Relaxed point defects in Sr3CrN4 (Pbca)

Each is one defect in a periodic cell, named by the atoms that it adds and removes. Nearby atoms may have rearranged, and its site needn't be the most stable one. Unless it was free, the lattice is the bulk crystal's, which may come from another functional.

N in place of one Sr atom (Cr8N33Sr23, charge +3, atomic moments summing to 1.3 μB), loosely relaxed in r2SCAN:
64
Lattice="-9.559 0 0 0 0 -10.1703 0 -11.2277 0" pbc="T T T"
N -1.932 -11.036 -10.065
N -3.524 -8.735 -10.099
N -6.151 -2.302 -10.117
N -6.616 -6.439 -9.964
Sr -5.888 -9.448 -9.757
Sr -8.381 -4.2 -9.829
Cr -1.894 -4.388 -9.178
Cr -2.922 -9.999 -9.096
Sr -5.13 -4.456 -8.855
N -4.208 -11.062 -8.583
N -0.719 -5.569 -8.568
N -2.753 -3.596 -7.893
Sr -6.66 -1.252 -7.777
N -2.163 -9.368 -7.698
Sr -7.92 -6.992 -7.607
N -6.707 -9.233 -7.386
N -7.516 -3.681 -7.441
Sr -1.724 -1.115 -7.364
Sr -2.908 -6.893 -7.281
N -8.817 -11.107 -6.718
N -5.435 -5.446 -6.625
Sr -0.314 -4.376 -6.376
Sr -4.432 -10.034 -6.306
Cr -7.643 -9.912 -6.141
Cr -6.65 -4.328 -6.087
Sr -1.198 -9.55 -5.352
Sr -3.544 -3.926 -5.413
N -8.373 -8.635 -5.243
N -5.942 -3.048 -5.155
N -6.604 -10.816 -5.096
N -1.804 -5.951 -5.07
N -3.606 -8.076 -4.998
N -7.747 -5.193 -5.031
N -1.131 -2.457 -5.004
N -2.914 -0.331 -5.046
Sr -5.947 -7.197 -4.804
Sr -8.331 -1.646 -4.787
Cr -2.91 -6.821 -4.048
Cr -1.82 -1.217 -4.034
Sr -9.286 -6.77 -3.769
Sr -5.003 -1.146 -3.79
N -4.153 -5.686 -3.508
N -0.57 -0.093 -3.493
Sr -7.779 -9.983 -2.975
Sr -6.54 -4.283 -2.952
N -2.051 -7.493 -2.691
N -2.699 -1.865 -2.673
N -7.386 -1.743 -2.398
N -6.756 -7.631 -2.325
Sr -2.866 -9.974 -2.198
Sr -1.963 -4.313 -2.239
N -5.308 -0.134 -1.52
N -8.824 -6.008 -1.42
Sr -4.424 -6.846 -1.296
Sr -0.328 -1.15 -1.19
Cr -7.629 -7.133 -0.978
Cr -6.63 -1.063 -1.032
N -7.839 -11.02 -0.265
N -8.502 -8.752 -0.301
N -8.701 -10.024 -0.166
Sr -1.232 -7.384 -0.19
Sr -3.596 -1.713 -0.19
N -3.041 -5.222 -0.012
N -1.093 -3.231 -0.007

N in place of one Sr atom (Cr8N33Sr23, charge -1, atomic moments summing to 1.3 μB), loosely relaxed in r2SCAN:
64
Lattice="-9.559 0 0 0 0 -10.1703 0 -11.2277 0" pbc="T T T"
N -8.451 -8.007 -10.072
N -2.976 -5.218 -10.086
N -5.954 -2.552 -10.117
N -7.785 -0.458 -10.086
N -6.643 -5.882 -10.021
N -1.203 -3.036 -9.974
Sr -8.361 -3.902 -9.784
Cr -3 -9.987 -9.247
Sr -9.355 -10.041 -8.956
Cr -1.883 -4.334 -9.049
Sr -5.082 -4.411 -8.72
N -4.117 -11.166 -8.625
N -0.662 -5.449 -8.504
N -2.15 -9.216 -7.906
Sr -6.616 -1.219 -7.937
Sr -7.715 -6.874 -7.832
N -6.852 -9.393 -7.67
N -2.757 -3.736 -7.675
Sr -1.935 -1.352 -7.39
N -7.466 -3.687 -7.299
Sr -2.869 -6.774 -7.153
N -8.915 -11.026 -6.661
Sr -4.408 -9.948 -6.49
N -5.405 -5.532 -6.499
Cr -7.725 -9.799 -6.306
Sr -0.222 -4.441 -6.252
Cr -6.629 -4.398 -5.94
N -8.537 -8.42 -5.73
N -6.499 -11.12 -5.375
Sr -1.224 -9.622 -5.419
Sr -3.542 -3.975 -5.182
N -3.072 -0.416 -5.185
N -1.135 -2.424 -5.135
N -3.518 -8.126 -4.95
N -1.741 -5.96 -4.943
N -7.74 -5.285 -4.933
N -5.928 -3.186 -4.943
N -6.386 -9.965 -4.789
Sr -8.415 -1.512 -4.66
Sr -5.933 -7.291 -4.604
Cr -1.958 -1.278 -4.149
Cr -2.842 -6.875 -3.954
Sr -5.096 -1.192 -3.729
Sr -9.191 -6.997 -3.642
N -0.826 -0.124 -3.561
N -4.076 -5.781 -3.406
N -2.803 -2.07 -2.835
Sr -6.706 -4.374 -2.738
N -1.989 -7.547 -2.607
Sr -2.917 -9.897 -2.292
N -7.589 -2.066 -2.263
N -6.835 -7.377 -2.197
Sr -1.787 -4.402 -2.118
N -8.98 -5.666 -1.472
N -5.433 -0.311 -1.497
Sr -0.278 -1.123 -1.341
Sr -4.55 -6.725 -1.159
Cr -7.743 -6.762 -0.875
Cr -6.692 -1.35 -0.948
Sr -3.602 -1.667 -0.332
N -1.857 -10.826 -0.089
Sr -6.214 -9.586 -0.117
N -3.765 -8.823 -0.085
Sr -1.269 -7.236 -0.135

N in place of one Sr atom (Cr8N33Sr23, charge -3), loosely relaxed in r2SCAN:
64
Lattice="-9.559 0 0 0 0 -10.1703 0 -11.2277 0" pbc="T T T"
N -8.473 -8.032 -10.116
N -2.994 -5.229 -10.119
N -5.973 -2.596 -10.08
N -7.812 -0.495 -10.067
N -6.659 -5.905 -10.022
N -1.202 -3.053 -10.014
Sr -8.368 -3.932 -9.806
Cr -3.001 -9.991 -9.271
Cr -1.895 -4.344 -9.083
Sr -9.333 -10.045 -8.89
Sr -5.094 -4.447 -8.734
N -4.069 -11.195 -8.627
N -0.691 -5.463 -8.525
N -2.129 -9.191 -7.959
Sr -6.663 -1.252 -7.917
Sr -7.677 -7.008 -7.817
N -6.779 -9.413 -7.68
N -2.763 -3.731 -7.71
N -7.471 -3.745 -7.357
Sr -1.884 -1.351 -7.384
Sr -2.836 -6.776 -7.164
N -8.883 -11.174 -6.67
Sr -4.517 -9.944 -6.465
N -5.388 -5.528 -6.507
Cr -7.711 -9.886 -6.253
Sr -0.208 -4.428 -6.273
Cr -6.636 -4.406 -5.98
N -8.506 -8.459 -5.707
Sr -1.216 -9.654 -5.47
N -3.064 -0.507 -5.269
Sr -3.57 -3.937 -5.201
N -3.443 -8.055 -5.055
N -1.092 -2.452 -5.092
N -6.594 -10.46 -4.984
N -7.742 -5.284 -4.96
N -5.968 -3.127 -5.031
N -1.725 -5.88 -4.927
Sr -5.929 -7.388 -4.611
Sr -8.408 -1.373 -4.646
N -5.657 -9.935 -4.182
Cr -1.985 -1.301 -4.164
Cr -2.839 -6.846 -3.991
Sr -5.175 -1.098 -3.757
Sr -9.189 -7.009 -3.687
N -0.898 -0.103 -3.569
N -4.101 -5.772 -3.431
N -2.856 -2.091 -2.856
Sr -6.716 -4.374 -2.801
N -2.019 -7.567 -2.646
Sr -3.157 -9.894 -2.417
N -7.597 -2.084 -2.251
N -6.863 -7.327 -2.221
Sr -1.786 -4.399 -2.166
N -9.014 -5.666 -1.481
Sr -0.299 -1.088 -1.356
N -5.439 -0.373 -1.427
Sr -4.577 -6.736 -1.192
Cr -7.769 -6.76 -0.89
Cr -6.705 -1.39 -0.916
Sr -3.611 -1.686 -0.325
Sr -1.293 -7.285 -0.179
N -1.86 -10.813 -0.126
Sr -6.231 -9.62 -0.051
N -3.805 -8.836 -0.116

N in place of one Sr atom (Cr8N33Sr23, charge -5), loosely relaxed in r2SCAN:
64
Lattice="-9.559 0 0 0 0 -10.1703 0 -11.2277 0" pbc="T T T"
N -3.782 -8.822 -10.138
N -8.523 -8.024 -10.144
N -3.049 -5.247 -10.131
N -7.872 -0.532 -10.136
N -6.708 -5.902 -10.004
N -1.266 -3.063 -10.016
N -6.065 -2.684 -9.996
Sr -8.423 -3.925 -9.778
Cr -2.977 -10.011 -9.215
Cr -1.963 -4.345 -9.089
Sr -9.289 -10.058 -9.003
Sr -5.133 -4.492 -8.736
N -4.028 -0.029 -8.559
N -0.756 -5.458 -8.515
Sr -6.617 -1.158 -7.965
N -2.097 -9.201 -7.916
N -6.904 -9.458 -7.764
Sr -7.613 -7.053 -7.769
N -2.827 -3.709 -7.73
Sr -1.866 -1.297 -7.426
N -7.497 -3.629 -7.298
Sr -2.886 -6.753 -7.186
N -9.03 -11.106 -6.767
Sr -4.493 -9.941 -6.514
N -5.452 -5.52 -6.525
Cr -7.729 -9.987 -6.353
Sr -0.227 -4.387 -6.315
Cr -6.654 -4.366 -5.951
N -8.376 -8.568 -5.556
N -6.591 -10.913 -5.465
Sr -1.168 -9.615 -5.476
N -2.985 -0.375 -5.273
Sr -3.587 -3.867 -5.195
N -1.116 -2.418 -5.18
N -3.392 -8.002 -5.123
N -1.752 -5.8 -4.985
N -7.821 -5.202 -4.97
N -5.951 -3.14 -4.956
Sr -8.325 -1.489 -4.74
Sr -5.913 -7.839 -4.391
Cr -1.919 -1.251 -4.199
Cr -2.839 -6.786 -4.036
Sr -5.1 -0.65 -3.759
Sr -9.18 -6.903 -3.715
N -0.755 -0.13 -3.623
N -4.098 -5.734 -3.448
N -5.056 -9.45 -2.905
N -2.753 -2.017 -2.853
Sr -6.644 -4.427 -2.828
N -1.952 -7.419 -2.674
Sr -2.817 -9.764 -2.322
N -7.007 -7.207 -2.259
Sr -1.816 -4.428 -2.156
N -7.784 -2.301 -2.182
N -9.116 -5.636 -1.416
Sr -0.367 -1.165 -1.388
N -5.523 -0.681 -1.448
Sr -4.627 -6.887 -1.289
Cr -7.844 -6.713 -0.873
Cr -6.82 -1.569 -0.91
Sr -6.246 -9.666 -0.738
Sr -3.678 -1.716 -0.316
N -1.842 -10.833 -0.079
Sr -1.319 -7.244 -0.144

N in place of one Sr atom (Cr8N33Sr23, charge +2, atomic moments summing to 0.7 μB), loosely relaxed in r2SCAN:
64
Lattice="-9.559 0 0 0 0 -10.1703 0 -11.2277 0" pbc="T T T"
N -3.518 -8.735 -10.118
N -6.158 -2.303 -10.109
N -1.952 -11.057 -10.04
N -6.625 -6.432 -9.971
Sr -8.379 -4.212 -9.821
Sr -5.897 -9.424 -9.744
Cr -1.889 -4.382 -9.178
Cr -2.939 -9.996 -9.098
Sr -5.124 -4.446 -8.853
N -4.238 -11.043 -8.591
N -0.726 -5.573 -8.565
N -2.743 -3.579 -7.9
Sr -6.734 -1.195 -7.816
N -2.178 -9.374 -7.697
Sr -7.922 -7.061 -7.583
N -6.683 -9.24 -7.377
N -7.509 -3.671 -7.441
Sr -1.64 -1.06 -7.369
Sr -2.912 -6.9 -7.282
N -8.813 -11.113 -6.681
N -5.421 -5.447 -6.635
Sr -0.3 -4.366 -6.376
Sr -4.458 -10.047 -6.294
Cr -7.66 -9.948 -6.137
Cr -6.647 -4.34 -6.092
Sr -1.185 -9.578 -5.358
Sr -3.538 -3.912 -5.42
N -8.395 -8.641 -5.242
N -1.802 -5.94 -5.075
N -5.947 -3.087 -5.126
N -6.583 -10.809 -5.046
N -3.593 -8.069 -5.008
N -7.739 -5.224 -5.045
N -1.123 -2.475 -4.971
N -2.91 -0.349 -5.045
Sr -5.949 -7.236 -4.834
Sr -8.327 -1.59 -4.807
Cr -2.908 -6.816 -4.052
Cr -1.822 -1.226 -4.02
Sr -9.295 -6.787 -3.785
Sr -5.015 -1.154 -3.795
N -4.151 -5.686 -3.514
N -0.585 -0.093 -3.464
Sr -7.758 -9.964 -2.984
Sr -6.561 -4.298 -2.954
N -2.057 -7.487 -2.687
N -2.705 -1.871 -2.657
N -7.384 -1.751 -2.392
N -6.755 -7.601 -2.341
Sr -1.955 -4.298 -2.252
Sr -2.861 -9.991 -2.199
N -5.298 -0.147 -1.522
N -8.831 -5.998 -1.433
Sr -4.423 -6.831 -1.297
Sr -0.325 -1.141 -1.179
Cr -7.634 -7.124 -0.991
Cr -6.628 -1.063 -1.034
N -7.827 -11.011 -0.273
N -8.491 -8.741 -0.322
N -8.706 -10.019 -0.179
Sr -1.234 -7.383 -0.191
Sr -3.597 -1.718 -0.172
N -3.041 -5.203 -0.022
N -1.073 -3.238 -0.013

N in place of one Sr atom (Cr8N33Sr23, charge -2, atomic moments summing to 0.6 μB), loosely relaxed in r2SCAN:
64
Lattice="-9.559 0 0 0 0 -10.1703 0 -11.2277 0" pbc="T T T"
N -8.457 -7.995 -10.066
N -2.982 -5.21 -10.073
N -5.96 -2.555 -10.106
N -7.793 -0.453 -10.094
N -6.642 -5.879 -10.003
N -1.198 -3.035 -9.975
Sr -8.355 -3.906 -9.771
Cr -2.996 -9.966 -9.274
Cr -1.885 -4.325 -9.04
Sr -9.349 -10.031 -8.928
Sr -5.089 -4.402 -8.702
N -4.098 -11.147 -8.649
N -0.668 -5.44 -8.49
N -2.16 -9.166 -7.941
Sr -6.679 -1.212 -7.904
Sr -7.717 -6.907 -7.795
N -6.838 -9.369 -7.697
N -2.752 -3.719 -7.668
Sr -1.869 -1.338 -7.374
N -7.464 -3.708 -7.285
Sr -2.881 -6.765 -7.125
N -8.947 -11.07 -6.698
Sr -4.393 -9.958 -6.503
N -5.397 -5.554 -6.491
Cr -7.662 -9.835 -6.313
Sr -0.214 -4.441 -6.235
Cr -6.622 -4.418 -5.925
N -8.499 -8.452 -5.666
N -6.494 -11.189 -5.527
Sr -1.151 -9.638 -5.473
Sr -3.544 -3.958 -5.165
N -3.065 -0.436 -5.206
N -1.138 -2.444 -5.098
N -6.346 -10.024 -4.873
N -3.504 -8.132 -4.931
N -1.75 -5.943 -4.93
N -7.739 -5.3 -4.924
N -5.923 -3.209 -4.928
Sr -8.436 -1.446 -4.677
Sr -5.97 -7.374 -4.603
Cr -1.977 -1.284 -4.139
Cr -2.852 -6.866 -3.942
Sr -5.15 -1.115 -3.769
Sr -9.197 -7 -3.643
N -0.853 -0.12 -3.547
N -4.092 -5.777 -3.403
N -2.838 -2.072 -2.834
Sr -6.701 -4.37 -2.745
N -2.001 -7.514 -2.582
Sr -2.907 -9.876 -2.323
N -7.588 -2.064 -2.26
N -6.836 -7.374 -2.18
Sr -1.784 -4.4 -2.113
N -8.98 -5.653 -1.458
N -5.435 -0.317 -1.491
Sr -0.274 -1.115 -1.338
Sr -4.556 -6.716 -1.156
Cr -7.745 -6.752 -0.861
Cr -6.692 -1.351 -0.943
Sr -3.611 -1.655 -0.33
N -1.847 -10.807 -0.11
Sr -6.216 -9.589 -0.112
N -3.775 -8.819 -0.125
Sr -1.275 -7.236 -0.114

N in place of one Sr atom (Cr8N33Sr23, charge -4, atomic moments summing to 0.7 μB), loosely relaxed in r2SCAN:
64
Lattice="-9.559 0 0 0 0 -10.1703 0 -11.2277 0" pbc="T T T"
N -3.797 -8.825 -10.158
N -7.85 -0.499 -10.158
N -8.526 -8.007 -10.146
N -3.042 -5.236 -10.118
N -6.037 -2.656 -10.104
N -6.702 -5.892 -9.992
N -1.252 -3.053 -10
Sr -8.41 -3.905 -9.744
Cr -3.003 -10.011 -9.207
Cr -1.951 -4.341 -9.075
Sr -9.327 -10.056 -9.002
Sr -5.133 -4.457 -8.731
N -4.063 -0.012 -8.556
N -0.743 -5.456 -8.508
Sr -6.591 -1.141 -7.991
N -2.125 -9.202 -7.913
N -6.931 -9.483 -7.813
Sr -7.634 -7.055 -7.794
N -2.82 -3.719 -7.715
Sr -1.879 -1.316 -7.422
N -7.473 -3.668 -7.288
Sr -2.916 -6.771 -7.166
N -9.062 -11.096 -6.775
N -5.429 -5.564 -6.521
Cr -7.729 -10.009 -6.376
Sr -4.499 -9.963 -6.449
Sr -0.219 -4.43 -6.289
Cr -6.633 -4.408 -5.941
N -6.606 -10.993 -5.53
Sr -1.164 -9.629 -5.476
N -8.339 -8.589 -5.549
N -3.015 -0.43 -5.273
Sr -3.562 -3.904 -5.188
N -1.126 -2.454 -5.158
N -3.438 -8.05 -5.058
N -1.746 -5.877 -4.976
N -7.777 -5.269 -4.951
N -5.93 -3.186 -4.95
Sr -8.359 -1.486 -4.784
Sr -5.956 -7.572 -4.484
Cr -1.944 -1.279 -4.193
Cr -2.841 -6.824 -4.003
Sr -5.152 -0.81 -3.796
Sr -9.189 -6.948 -3.68
N -0.797 -0.136 -3.616
N -4.09 -5.752 -3.436
N -5.046 -9.438 -3.09
N -2.789 -2.042 -2.855
Sr -6.675 -4.374 -2.788
N -1.97 -7.456 -2.636
Sr -2.812 -9.827 -2.293
N -7.677 -2.143 -2.291
N -6.98 -7.213 -2.233
Sr -1.817 -4.421 -2.141
N -9.084 -5.593 -1.428
Sr -0.335 -1.162 -1.397
N -5.482 -0.502 -1.445
Sr -4.613 -6.844 -1.258
Cr -6.771 -1.469 -0.959
Cr -7.836 -6.693 -0.868
Sr -6.262 -9.588 -0.551
Sr -3.656 -1.691 -0.337
N -1.866 -10.849 -0.07
Sr -1.329 -7.239 -0.121

N in place of one Cr atom (Cr7N33Sr24, charge +1, atomic moments summing to 1.4 μB), loosely relaxed in r2SCAN:
64
Lattice="-9.559 0 0 0 0 -10.1703 0 -11.2277 0" pbc="T T T"
N -3.666 -8.789 -10.138
N -6.604 -6.029 -10.144
N -1.195 -3.141 -10.123
N -7.787 -0.427 -10.134
Sr -8.355 -4.008 -9.899
Sr -6.026 -9.663 -9.833
Cr -2.921 -10.009 -9.185
Cr -1.884 -4.402 -9.167
Sr -9.303 -10.076 -8.852
Sr -5.078 -4.452 -8.877
N -4.131 -11.153 -8.607
N -0.65 -5.516 -8.609
Sr -7.735 -6.889 -7.932
Sr -6.592 -1.302 -7.945
N -2.048 -9.32 -7.838
N -2.763 -3.764 -7.806
N -7.5 -3.693 -7.449
Sr -2.088 -1.36 -7.403
N -6.966 -9.463 -7.273
Sr -2.85 -6.855 -7.302
N -8.532 -10.867 -6.56
N -5.428 -5.474 -6.62
Sr -4.495 -9.963 -6.417
Sr -0.271 -4.396 -6.392
Cr -6.64 -4.34 -6.083
N -7.584 -9.924 -6.043
Sr -1.188 -9.591 -5.389
N -8.166 -8.846 -5.281
Sr -3.553 -3.998 -5.308
N -5.929 -3.057 -5.152
N -1.16 -2.384 -5.19
N -3.008 -0.312 -5.152
N -6.695 -10.57 -5.092
N -3.562 -8.094 -5.065
N -1.721 -6 -5.091
N -7.745 -5.205 -5.046
Sr -5.936 -7.22 -4.784
Sr -8.35 -1.584 -4.807
Cr -1.903 -1.224 -4.157
Cr -2.832 -6.886 -4.079
Sr -5.124 -1.053 -3.864
Sr -9.18 -6.885 -3.823
N -0.686 -0.112 -3.557
N -4.046 -5.768 -3.501
N -1.966 -7.608 -2.753
Sr -6.649 -4.292 -2.848
N -2.772 -1.975 -2.847
Sr -7.75 -9.963 -2.71
N -6.852 -7.571 -2.362
N -7.554 -1.917 -2.383
Sr -2.898 -9.943 -2.252
Sr -1.875 -4.405 -2.218
N -8.915 -5.783 -1.573
N -5.488 -0.116 -1.572
Sr -4.518 -6.842 -1.297
Sr -0.312 -1.225 -1.321
Cr -7.703 -6.902 -1.002
Cr -6.685 -1.271 -1.021
Sr -3.595 -1.643 -0.383
Sr -1.227 -7.282 -0.279
N -5.943 -2.527 -0.107
N -1.82 -10.873 -0.044
N -8.412 -8.163 -0.038
N -2.977 -5.294 -0.017

N in place of one Cr atom (Cr7N33Sr24, charge +3), loosely relaxed in r2SCAN:
64
Lattice="-9.559 0 0 0 0 -10.1703 0 -11.2277 0" pbc="T T T"
N -1.736 -10.904 -10.085
N -3.541 -8.777 -9.981
Sr -8.386 -3.986 -10.009
N -7.729 -0.442 -9.999
Sr -5.904 -9.659 -9.733
Cr -1.897 -4.448 -9.233
Cr -2.848 -10.056 -9.063
Sr -5.05 -4.57 -8.934
Sr -9.234 -10.048 -8.735
N -0.664 -5.555 -8.673
N -4.112 -11.176 -8.539
Sr -7.791 -6.635 -8.075
N -2.781 -3.768 -7.889
Sr -6.404 -1.525 -7.904
N -1.978 -9.471 -7.67
N -7.58 -3.768 -7.547
Sr -2.814 -6.964 -7.396
N -6.704 -8.92 -7.271
Sr -2.165 -1.373 -7.293
N -5.525 -5.415 -6.621
N -7.736 -9.038 -6.536
Sr -0.346 -4.389 -6.469
Sr -4.466 -10.009 -6.356
Cr -6.686 -4.239 -6.133
N -8.505 -8.237 -5.93
N -7.942 -10.858 -5.76
N -5.891 -2.849 -5.455
Sr -3.605 -4.028 -5.427
N -6.883 -11.175 -5.329
Sr -1.309 -9.486 -5.186
N -3.661 -8.042 -5.153
N -1.814 -5.988 -5.134
N -1.245 -2.411 -5.129
N -3.016 -0.261 -4.993
Sr -5.994 -7.136 -4.914
N -7.769 -4.913 -4.933
Sr -8.402 -2.017 -4.546
Cr -2.92 -6.871 -4.132
Cr -1.882 -1.202 -4.068
Sr -9.244 -6.717 -3.901
Sr -5.054 -1.212 -3.733
N -4.128 -5.745 -3.522
N -0.616 -0.124 -3.487
N -2.03 -7.675 -2.858
Sr -6.505 -4.421 -2.711
N -2.74 -1.905 -2.731
N -6.969 -7.631 -2.529
Sr -7.91 -9.97 -2.285
Sr -1.981 -4.371 -2.271
N -7.513 -2.019 -2.231
Sr -2.883 -10.04 -2.135
N -8.937 -5.844 -1.597
N -5.486 -0.108 -1.517
Sr -4.484 -6.957 -1.353
Sr -0.302 -1.258 -1.225
Cr -7.716 -6.956 -1.108
Cr -6.632 -1.292 -0.914
Sr -1.206 -7.303 -0.377
Sr -3.521 -1.693 -0.269
N -6.578 -6.045 -0.158
N -8.372 -8.276 -0.142
N -2.986 -5.344 -0.08
N -1.215 -3.211 -0.041
N -5.867 -2.533 -0.019

N in place of one Cr atom (Cr7N33Sr24, charge -1), loosely relaxed in r2SCAN:
64
Lattice="-9.559 0 0 0 0 -10.1703 0 -11.2277 0" pbc="T T T"
N -3.666 -8.766 -10.157
N -6.596 -5.993 -10.13
N -1.173 -3.13 -10.117
N -7.782 -0.411 -10.131
Sr -6.038 -9.645 -9.802
Sr -8.344 -4.005 -9.847
Cr -2.908 -9.979 -9.198
Cr -1.893 -4.372 -9.154
Sr -5.087 -4.405 -8.85
Sr -9.249 -10.057 -8.779
N -4.092 -11.133 -8.606
N -0.679 -5.493 -8.587
N -2.038 -9.269 -7.864
Sr -7.687 -7.007 -7.834
N -2.767 -3.704 -7.803
Sr -6.673 -1.149 -7.832
N -7.502 -3.647 -7.399
Sr -2.019 -1.314 -7.369
N -6.916 -9.457 -7.338
Sr -2.854 -6.867 -7.264
N -5.428 -5.475 -6.617
N -8.663 -10.943 -6.539
Sr -4.526 -9.962 -6.414
Sr -0.259 -4.406 -6.371
N -7.623 -9.962 -6.11
Cr -6.643 -4.348 -6.057
Sr -1.072 -9.659 -5.448
N -8.213 -8.794 -5.344
Sr -3.556 -3.987 -5.287
N -6.666 -10.71 -5.192
N -1.179 -2.425 -5.151
N -3.024 -0.355 -5.152
N -1.733 -5.977 -5.073
N -5.927 -3.117 -5.081
N -3.56 -8.093 -5.032
N -7.749 -5.231 -5.035
Sr -5.956 -7.267 -4.807
Sr -8.376 -1.54 -4.843
Cr -2.837 -6.874 -4.059
Cr -1.933 -1.252 -4.134
Sr -9.171 -6.949 -3.859
Sr -5.171 -1.04 -3.901
N -4.059 -5.759 -3.494
N -0.735 -0.128 -3.523
Sr -7.667 -9.948 -2.921
Sr -6.672 -4.289 -2.836
N -2.8 -2.012 -2.827
N -1.98 -7.569 -2.713
N -7.552 -1.905 -2.372
Sr -2.887 -9.919 -2.277
N -6.836 -7.552 -2.34
Sr -1.848 -4.405 -2.209
N -8.917 -5.76 -1.572
N -5.474 -0.103 -1.577
Sr -4.52 -6.814 -1.287
Sr -0.289 -1.185 -1.305
Cr -7.701 -6.875 -0.982
Cr -6.676 -1.251 -1.014
Sr -3.596 -1.614 -0.37
Sr -1.217 -7.274 -0.251
N -1.803 -10.842 -0.058
N -5.937 -2.508 -0.098
N -8.404 -8.111 -0.004
N -2.987 -5.264 -0.004

N in place of one Cr atom (Cr7N33Sr24, charge +2, atomic moments summing to 0.6 μB), loosely relaxed in r2SCAN:
64
Lattice="-9.559 0 0 0 0 -10.1703 0 -11.2277 0" pbc="T T T"
N -1.727 -10.898 -10.076
N -3.544 -8.767 -9.994
Sr -8.369 -3.996 -9.981
N -7.732 -0.422 -10.037
Sr -5.915 -9.622 -9.742
Cr -1.905 -4.424 -9.216
Cr -2.835 -10.032 -9.066
Sr -5.066 -4.54 -8.912
Sr -9.18 -10.089 -8.646
N -0.679 -5.53 -8.639
N -4.101 -11.15 -8.542
Sr -7.803 -6.628 -8.006
N -2.786 -3.743 -7.87
Sr -6.447 -1.497 -7.886
N -1.963 -9.436 -7.681
N -7.556 -3.729 -7.486
Sr -2.85 -6.951 -7.362
N -6.681 -8.796 -7.272
Sr -2.154 -1.357 -7.296
N -7.751 -9.04 -6.573
N -5.485 -5.426 -6.613
Sr -4.54 -10.011 -6.366
Sr -0.335 -4.394 -6.426
N -7.868 -11.051 -6.251
Cr -6.675 -4.294 -6.08
N -8.448 -8.273 -5.826
N -6.829 -0.035 -5.583
Sr -3.599 -4.036 -5.381
Sr -1.293 -9.49 -5.212
N -5.909 -3.022 -5.199
N -3.653 -8.072 -5.125
N -1.808 -6.004 -5.115
N -1.249 -2.418 -5.118
N -7.779 -5.061 -4.978
N -3.024 -0.267 -5.034
Sr -6.012 -7.178 -4.905
Sr -8.416 -1.866 -4.617
Cr -2.913 -6.896 -4.11
Cr -1.91 -1.204 -4.079
Sr -9.246 -6.759 -3.861
Sr -5.12 -1.128 -3.794
N -4.107 -5.765 -3.501
N -0.641 -0.119 -3.51
N -2.025 -7.68 -2.822
Sr -6.536 -4.365 -2.806
N -2.764 -1.898 -2.739
N -6.94 -7.619 -2.479
Sr -7.89 -9.955 -2.306
Sr -1.953 -4.372 -2.255
N -7.523 -1.96 -2.279
Sr -2.889 -10.036 -2.128
N -8.938 -5.838 -1.565
N -5.469 -0.103 -1.521
Sr -4.508 -6.93 -1.335
Sr -0.295 -1.237 -1.24
Cr -7.711 -6.951 -1.069
Cr -6.637 -1.278 -0.942
Sr -1.197 -7.306 -0.327
Sr -3.546 -1.674 -0.28
N -8.388 -8.286 -0.141
N -6.586 -6.064 -0.082
N -2.99 -5.328 -0.061
N -5.892 -2.538 -0.054
N -1.205 -3.197 -0.03

N in place of one Cr atom (Cr7N33Sr24, charge +4, atomic moments summing to 0.6 μB), loosely relaxed in r2SCAN:
64
Lattice="-9.559 0 0 0 0 -10.1703 0 -11.2277 0" pbc="T T T"
N -1.746 -10.899 -10.072
Sr -8.401 -3.934 -10.017
N -7.725 -0.452 -10.041
N -3.544 -8.766 -9.947
Sr -5.901 -9.682 -9.809
Cr -1.898 -4.437 -9.222
Cr -2.849 -10.048 -9.04
Sr -5.035 -4.563 -8.929
Sr -9.245 -10.13 -8.732
N -0.654 -5.534 -8.658
N -4.136 -11.155 -8.525
Sr -7.826 -6.496 -8.164
Sr -6.368 -1.58 -7.964
N -2.783 -3.759 -7.88
N -1.971 -9.47 -7.646
N -7.58 -3.811 -7.55
Sr -2.831 -6.961 -7.387
Sr -2.151 -1.365 -7.29
N -6.713 -8.784 -7.236
N -5.514 -5.438 -6.61
N -7.585 -8.657 -6.439
Sr -0.36 -4.389 -6.446
N -7.923 -0.046 -6.354
Sr -4.465 -10.031 -6.334
Cr -6.684 -4.265 -6.129
N -8.45 -8.472 -5.66
N -6.99 -0.045 -5.61
N -5.902 -2.867 -5.456
Sr -3.596 -4.027 -5.421
Sr -1.383 -9.493 -5.144
N -3.673 -8.055 -5.117
N -1.788 -6.03 -5.137
N -1.295 -2.447 -5.092
N -3.023 -0.254 -4.999
N -7.763 -4.96 -4.933
Sr -5.913 -7.03 -4.758
Sr -8.443 -2.02 -4.573
Cr -2.891 -6.886 -4.115
Cr -1.898 -1.201 -4.062
Sr -9.254 -6.664 -3.796
Sr -5.08 -1.183 -3.766
N -4.081 -5.74 -3.492
N -0.608 -0.126 -3.527
N -2.003 -7.695 -2.849
N -2.756 -1.858 -2.709
Sr -6.507 -4.345 -2.644
N -6.976 -7.647 -2.486
Sr -7.934 -9.976 -2.295
Sr -2.003 -4.332 -2.258
N -7.521 -1.972 -2.283
Sr -2.914 -10.051 -2.112
N -8.928 -5.839 -1.536
N -5.48 -0.098 -1.537
Sr -4.465 -6.953 -1.32
Sr -0.32 -1.254 -1.255
Cr -7.7 -6.955 -1.066
Cr -6.633 -1.29 -0.959
Sr -1.202 -7.3 -0.343
Sr -3.53 -1.684 -0.263
N -8.353 -8.26 -0.071
N -6.555 -6.028 -0.145
N -2.981 -5.338 -0.066
N -5.873 -2.581 -0.121
N -1.231 -3.191 -0.03
